Relaxed structures from a DFT study of one NH3 molecule in amorphous SiOCN with 11% H (modelled as Si40O40N18C10H14)

They can include metastable forms, forms that only their symmetry keeps from distorting, and reference structures, such as a clean host or a free molecule. Many lattices were held, and may come from another functional. Learned potentials proposed many of the starting structures, and made any amorphous part.

A cell of the film with one added NH3 (10 C, 17 H, 19 N, 40 O and 40 Si atoms), relaxed in r2SCAN+rVV10:
126
Lattice="11.5815 -0.0167 -0.0418 -0.0167 11.3919 0.1708 -0.0417 0.1703 11.4235" pbc="T T T"
Si 3.225 4.89 0.124
Si 0.803 3.067 0.43
Si 3.899 7.565 0.399
Si 6.069 5.597 0.557
O 5.455 7.086 0.573
Si 4.001 10.436 0.778
N 6.77 2.409 0.865
O 5.376 11.347 0.885
Si 5.28 1.561 1.079
Si 11.045 5.559 1.136
H 0.284 10.978 1.124
N 1.999 2.089 1.176
O 0.922 6.258 1.15
N 11.364 3.871 1.467
N 2.995 4.648 1.832
N 3.076 7.464 1.906
H 10.982 9.856 1.912
N 11.482 10.74 2
O 8.834 3.675 2.058
N 6.409 5.063 2.135
Si 7.235 3.534 2.153
Si 2.091 6.083 2.31
Si 2.866 2.957 2.432
N 10.301 6.393 2.431
N 3.683 10.129 2.428
H 9.28 6.402 2.451
H 6.174 8.197 2.54
H 10.75 0.898 2.588
H 0.711 10.584 2.638
Si 10.282 3.238 2.683
C 4.414 1.781 2.856
Si 3.792 8.487 3.042
N 10.438 1.648 3.258
C 5.508 7.829 3.334
Si 3.66 0.078 3.381
Si 5.988 5.993 3.546
O 6.932 2.964 3.629
O 1.957 3.154 3.772
O 10.477 4.234 3.949
Si 10.949 5.8 3.917
O 2.166 0.367 4.019
C 1.299 5.943 4.045
H 5.916 8.288 4.245
O 4.884 4.993 4.266
Si 5.746 2.164 4.382
N 2.834 8.465 4.431
H 7.898 7.17 4.476
O 6.441 0.732 4.712
H 8.1 5.423 4.716
C 7.376 6.242 4.73
Si 10.222 0.925 4.795
Si 1.719 4.291 4.93
O 4.326 10.728 4.874
O 8.953 11.278 5.035
O 10.207 6.434 5.2
Si 1.782 7.365 5.182
O -0.006 0.193 5.377
Si 1.589 0.138 5.536
Si 3.48 9.54 5.582
H 11.051 3.584 5.717
O 0.445 8.131 5.719
Si 4.63 4.527 5.818
Si 7.502 11.343 5.808
O 3.052 4.277 5.862
O 9.801 1.948 5.983
N 5.467 2.954 5.974
N 7.173 9.693 6.043
H 6.184 9.449 6.141
C 0.443 3.832 6.158
O 2.156 10.122 6.296
Si 10.727 7.437 6.378
Si 6.792 6.229 6.487
O 4.553 8.715 6.461
H 0.86 2.891 6.554
O 2.586 6.971 6.566
O 2.223 1.108 6.69
N 5.086 5.968 6.741
O 9.606 8.556 6.691
O 7.39 4.804 6.954
Si 4.066 7.297 7.191
Si 8.097 8.843 7.203
C 7.488 0.839 7.337
O 7.293 7.447 7.436
Si 9.222 1.695 7.479
Si 5.961 2.074 7.512
Si 0.3 4.777 7.718
O 4.577 1.31 7.935
C 11.085 6.414 7.854
O 8.978 3.166 8.022
Si 3.013 0.842 8.124
O 1.843 4.922 8.218
H 10.113 6.264 8.337
Si 7.79 4.173 8.36
O 10.498 1.174 8.461
H 0.13 6.98 8.613
O 8.211 9.716 8.586
O 11.368 3.646 8.795
N 4.081 7.954 8.768
O 3.203 10.676 8.805
O 3.905 3.837 8.931
Si 7.234 10.993 8.973
O 8.527 5.384 9.143
C 6.519 3.087 9.168
Si 2.307 3.74 9.205
O 5.747 10.298 9.18
C 1.954 1.873 9.306
Si 0.038 2.111 9.303
Si 4.284 9.568 9.397
H 3.685 7.312 9.458
Si 4.995 3.502 10.084
H 8.986 0.416 10.277
C 7.89 0.512 10.353
Si 7.521 2.343 10.679
Si 8.791 5.066 10.698
O 8.765 3.429 10.824
N 1.885 4.194 10.82
O 11.412 2.206 10.887
O 3.037 6.609 10.983
Si 2.703 1.646 11.091
N 4.316 2.243 11.101
N 4.883 4.821 11.149
N 4.023 9.281 11.124
O 10.146 5.788 11.185
O 7.507 5.759 11.357
H 7.587 11.348 11.425
O 2.741 11.456 11.563
